Relaxed structures: Cu2Al3 with Sb on 2 of 12 Al sites

The cell and atoms relaxed within their starting symmetry. The learned potential PET-MAD chose the sites of any additives.

The crystal (Al5Cu4Sb), relaxed in r2SCAN:
{"group": "Cm", "cell": {"a": 12.816, "b": 4.153, "c": 7.181, "beta": 124.06}, "sites": [["Al", "2a", 0.0111, 0.5, 0.5082], ["Al", "2a", 0.0157, 0, 0.0177], ["Al", "2a", 0.162, 0, 0.8197], ["Al", "2a", 0.1746, 0.5, 0.355], ["Al", "2a", 0.3236, 0, 0.6578], ["Cu", "2a", 0.0587, 0.5, 0.8916], ["Cu", "2a", 0.0955, 0, 0.4258], ["Cu", "2a", 0.4163, 0.5, 0.5954], ["Cu", "2a", 0.426, 0, 0.0815], ["Sb", "2a", 0.3165, 0.5, 0.1472]]}
